Relaxed surfaces of MnFeCo6 (P4/mmm)

Miller indices refer to the conventional cell with roughly a = 4.0 Å, c = 5.7 Å. A slab's termination, or an adsorbate's site, needn't be the most stable one. Unless it was free, the lattice is the bulk crystal's, which may come from another functional.

A (100) slab (18 Co, 3 Fe and 3 Mn atoms, net moment 53.4 μB), relaxed in r2SCAN with the first 8 atoms held:
24
Lattice="3.9991 0 0 0 5.6817 0 0 0 24.2777" pbc="T T F"
Mn 0 0 11.139
Co 2 1.45 11.139
Co 0 2.841 11.139
Co 2 4.232 11.139
Co 2 0 13.139
Co 0 1.45 13.139
Fe 2 2.841 13.139
Co 0 4.232 13.139
Mn 0 0 6.939
Co 2 1.516 7.245
Co 0 2.841 7.229
Co 2 4.166 7.245
Co 2 0 9.065
Co 0 1.414 9.144
Co 0 4.268 9.144
Fe 2 2.841 9.162
Mn 0 0 15.14
Co 2 1.47 15.131
Co 2 4.212 15.131
Co 0 2.841 15.204
Co 2 0 17.055
Co 0 1.404 17.093
Co 0 4.278 17.093
Fe 2 2.841 17.169

A (112) slab (36 Co, 6 Fe and 6 Mn atoms, net moment 106.8 μB), relaxed in r2SCAN:
48
Lattice="5.6555 0 0 0 8.0167 0 0 0 24.3424" pbc="T T F"
Mn 0 4.051 6.966
Fe 0 0.019 7.116
Co 2.828 0.045 7.236
Co 1.454 1.993 7.226
Co 4.202 1.993 7.226
Co 2.828 4.017 7.274
Co 1.483 6.081 7.271
Co 4.173 6.081 7.271
Co 0 2.041 9.102
Co 0 6.037 9.099
Co 1.393 0.009 9.162
Co 4.262 0.009 9.162
Mn 2.828 2.039 9.179
Co 1.374 4.06 9.182
Co 4.281 4.06 9.182
Fe 2.828 6.039 9.192
Mn 0 0.042 11.184
Co 2.828 0.04 11.169
Co 1.406 2.062 11.192
Co 4.249 2.062 11.192
Fe 0 4.041 11.178
Co 2.828 4.046 11.15
Co 1.402 6.031 11.154
Co 4.253 6.031 11.154
Co 1.426 0.065 13.188
Co 4.23 0.065 13.188
Co 0 2.05 13.192
Fe 2.828 2.055 13.165
Co 1.422 4.034 13.15
Co 4.234 4.034 13.15
Co 0 6.055 13.174
Mn 2.828 6.054 13.159
Fe 0 0.057 15.15
Co 2.828 0.059 15.243
Co 1.453 2.036 15.16
Co 4.202 2.036 15.16
Mn 0 4.056 15.163
Co 2.828 4.054 15.24
Co 1.434 6.086 15.18
Co 4.221 6.086 15.18
Co 1.345 0.015 17.071
Co 4.311 0.015 17.071
Co 0 2.078 17.068
Co 1.374 4.103 17.116
Co 4.282 4.103 17.116
Co 0 6.051 17.106
Fe 2.828 6.077 17.227
Mn 2.828 2.045 17.377

A (001) slab (12 Co, 2 Fe and 2 Mn atoms, net moment 36.5 μB), relaxed in r2SCAN with the first 8 atoms held:
16
Lattice="3.9991 0 0 0 3.9991 0 0 0 24.1935" pbc="T T F"
Co 0 0 9.981
Fe 2 2 9.981
Co 2 0 11.372
Co 0 2 11.372
Mn 0 0 12.822
Co 2 2 12.822
Co 2 0 14.272
Co 0 2 14.272
Mn 0 0 6.97
Co 2 2 7.285
Co 2 0 8.564
Co 0 2 8.564
Fe 2 2 15.691
Co 0 0 15.768
Co 2 0 16.981
Co 0 2 16.981

A (101) slab (24 Co, 4 Fe and 4 Mn atoms, net moment 72.2 μB), relaxed in r2SCAN with the first 12 atoms held:
32
Lattice="3.9991 0 0 0 6.948 0 0 0 26.5604" pbc="T T F"
Co 0 2.31 11.211
Co 2 5.832 11.245
Co 0 0.021 12.045
Co 2 3.495 12.045
Co 2 1.159 12.846
Co 0 4.681 12.88
Mn 0 2.344 13.68
Fe 2 5.818 13.68
Co 0 0.008 14.481
Co 2 3.53 14.515
Co 2 1.194 15.316
Co 0 4.668 15.316
Mn 0 0.012 7.099
Fe 2 3.485 7.293
Co 0 4.623 8.042
Co 2 1.196 8.102
Co 0 2.328 8.624
Co 2 5.804 8.644
Co 0 0.034 9.612
Co 2 3.466 9.616
Fe 2 1.173 10.426
Mn 0 4.648 10.423
Co 0 2.383 16.131
Co 2 5.81 16.091
Mn 0 0.049 16.93
Fe 2 3.52 16.933
Co 2 1.228 17.903
Co 0 4.661 17.882
Co 0 2.354 18.533
Co 2 5.851 18.497
Co 2 3.538 19.225
Co 0 0.04 19.264

A (113) slab (42 Co, 7 Fe and 7 Mn atoms, net moment 125.6 μB), relaxed in r2SCAN with the first 20 atoms held:
56
Lattice="5.6555 0 0 2.8278 10.2102 0 0 0 24.8771" pbc="T T F"
Co 4.242 7.493 10.705
Co 7.069 7.493 10.705
Fe 2.828 9.442 11.074
Co 5.656 9.442 11.074
Co 1.414 1.18 11.443
Co 4.242 1.18 11.443
Co 2.828 3.162 11.861
Mn 5.656 3.162 11.861
Co 4.242 5.143 12.279
Co 7.069 5.143 12.279
Co 2.828 7.092 12.648
Fe 5.656 7.092 12.648
Co 4.242 9.041 13.016
Co 7.069 9.041 13.016
Mn 2.828 0.812 13.434
Co 5.656 0.812 13.434
Co 1.414 2.794 13.852
Co 4.242 2.794 13.852
Fe 2.828 4.743 14.221
Co 5.656 4.743 14.221
Mn 2.828 10.117 7.062
Co 2.828 0.078 7.306
Co 1.435 1.971 7.665
Co 4.22 1.971 7.665
Fe 5.656 3.938 7.874
Co 2.828 3.906 8
Co 4.189 5.836 8.367
Co 7.122 5.836 8.367
Mn 5.656 7.882 8.511
Co 2.828 7.795 8.778
Co 4.216 9.821 9.153
Co 7.095 9.821 9.153
Fe 2.828 1.58 9.527
Co 5.656 1.568 9.461
Co 1.393 3.522 9.88
Co 4.262 3.522 9.88
Co 5.656 5.531 10.219
Mn 2.828 5.502 10.3
Co 4.277 6.686 14.597
Co 7.034 6.686 14.597
Mn 2.828 8.672 14.995
Co 5.656 8.652 15.076
Co 1.429 0.441 15.385
Co 4.227 0.441 15.385
Fe 5.656 2.401 15.794
Co 2.828 2.406 15.852
Co 1.471 4.329 16.118
Co 4.185 4.329 16.118
Co 2.828 6.363 16.469
Mn 5.656 6.291 16.759
Co 4.186 8.34 16.928
Co 7.125 8.34 16.928
Co 5.656 0.106 17.276
Fe 2.828 0.049 17.362
Co 1.397 1.988 17.621
Co 4.258 1.988 17.621
